Relaxed crystal structures

Sr3SiO5 (I4/mcm), relaxed in r2SCAN+rVV10:
{"group": "I4/mcm", "cell": {"a": 6.83, "c": 10.788}, "sites": [["Sr", "4a", 0, 0, 0.25], ["Sr", "8h", 0.1806, 0.6806, 0], ["Si", "4b", 0, 0.5, 0.25], ["O", "4c", 0, 0, 0], ["O", "16l", 0.1338, 0.6338, 0.3422]]}
